Relaxed crystal structures

La2FeAlO6 (P21/c), relaxed in r2SCAN+U:
{"group": "P2_1/c", "cell": {"a": 7.751, "b": 5.475, "c": 5.444, "beta": 89.5}, "sites": [["La", "4e", 0.2566, 1.0011, 0.007], ["Fe", "2c", 0, 0, 0.5], ["Al", "2d", 0.5, 0, 0.5], ["O", "4e", 0.2597, 0.0489, 0.4981], ["O", "4e", 0.0237, 0.7013, 0.299], ["O", "4e", 0.476, 0.7613, 0.2391]]}

Ac2FeAlO6 (P4/mbm), relaxed in r2SCAN+U:
{"group": "P4/mbm", "cell": {"a": 5.543, "c": 7.882}, "sites": [["Fe", "2a", 0, 0, 0], ["Al", "2b", 0, 0, 0.5], ["Ac", "4f", 0, 0.5, 0.2552], ["O", "4e", 0, 0, 0.2603], ["O", "4g", 0.2181, 0.7181, 0], ["O", "4h", 0.2584, 0.7584, 0.5]]}

Sr2FeNbO6 (P4/mbm), relaxed in r2SCAN+U:
{"group": "P4/mbm", "cell": {"a": 5.564, "c": 8.092}, "sites": [["Sr", "4f", 0, 0.5, 0.2186], ["Fe", "2a", 0, 0, 0], ["Nb", "2b", 0, 0, 0.5], ["O", "4e", 0, 0, 0.26], ["O", "4g", 0.2451, 0.7451, 0], ["O", "4h", 0.3042, 0.8042, 0.5]]}

Sr2FeSbO6 (P21/c), relaxed in r2SCAN+U:
{"group": "P2_1/c", "cell": {"a": 8.112, "b": 5.557, "c": 5.543, "beta": 90.22}, "sites": [["Sr", "4e", 0.2192, 0.0012, 0.003], ["Fe", "2c", 0, 0, 0.5], ["Sb", "2d", 0.5, 0, 0.5], ["O", "4e", 0.2619, 0.0286, 0.496], ["O", "4e", 0.0093, 0.754, 0.246], ["O", "4e", 0.483, 0.695, 0.3051]]}

Sr2FeSbO6 (P21/m), relaxed in r2SCAN+U:
{"group": "P2_1/m", "cell": {"a": 5.622, "b": 7.892, "c": 5.652, "beta": 89.97}, "sites": [["Sr", "2e", 0.0099, 0.25, 1.0032], ["Sr", "2e", 0.5178, 0.25, 0.5068], ["Fe", "2c", 0, 0, 0.5], ["Sb", "2b", 0.5, 0, 0], ["O", "2e", 0.4969, 0.25, 0.0602], ["O", "2e", 0.9938, 0.25, 0.4552], ["O", "4f", 0.2729, 0.0283, 0.7401], ["O", "4f", 0.762, 0.0274, 0.7745]]}
